Relaxed surfaces of As2Ga4O9 (Pbam)

Miller indices refer to the conventional cell with roughly a = 7.9 Å, b = 8.1 Å, c = 5.8 Å. A slab's termination, or an adsorbate's site, needn't be the most stable one. Unless it was free, the lattice is the bulk crystal's, which may come from another functional.

A (010) slab (8 As, 16 Ga and 36 O atoms), relaxed in r2SCAN:
60
Lattice="5.7711 0 0 0 7.9018 0 0 0 31.0526" pbc="T T F"
As 0 5.906 6.94
O 1.306 6.948 7.371
O 4.465 6.948 7.371
Ga 2.886 6.683 8.241
O 0 4.736 8.539
O 2.886 4.833 8.592
Ga 1.463 3.98 9.491
Ga 4.308 3.98 9.491
O 2.886 7.508 9.839
O 2.886 2.799 9.979
O 0 2.766 10.113
Ga 2.886 1.119 10.726
As 0 6.348 11.009
O 1.342 5.08 11.121
O 4.429 5.08 11.121
O 1.354 1.198 11.866
O 4.417 1.198 11.866
As 0 2.417 11.896
Ga 2.886 5.201 12.231
O 2.886 6.943 12.738
O 0 6.791 12.752
Ga 1.469 0.044 13.506
Ga 4.302 0.044 13.506
O 2.886 3.925 13.457
O 0 1.155 14.219
O 2.886 0.993 14.365
Ga 2.886 2.778 14.807
As 0 5.524 15.067
O 1.332 6.763 15.153
O 4.44 6.763 15.153
O 1.332 2.813 15.9
O 4.44 2.813 15.9
As 0 1.573 15.985
Ga 2.886 6.729 16.246
O 2.886 4.944 16.687
O 0 5.106 16.834
Ga 1.469 3.994 17.547
Ga 4.302 3.994 17.547
O 2.886 7.876 17.596
O 0 2.841 18.3
O 2.886 2.992 18.315
Ga 2.886 1.25 18.821
O 1.354 5.149 19.186
O 4.417 5.149 19.186
As 0 6.368 19.157
O 1.342 1.129 19.932
O 4.429 1.129 19.932
As 0 2.397 20.044
Ga 2.886 5.07 20.327
O 0 6.717 20.939
O 2.886 6.75 21.074
O 2.886 3.557 21.214
Ga 1.463 0.029 21.562
Ga 4.308 0.029 21.562
O 0 0.785 22.513
O 2.886 0.882 22.46
Ga 2.886 2.732 22.812
O 1.306 2.997 23.682
O 4.465 2.997 23.682
As 0 1.955 24.113
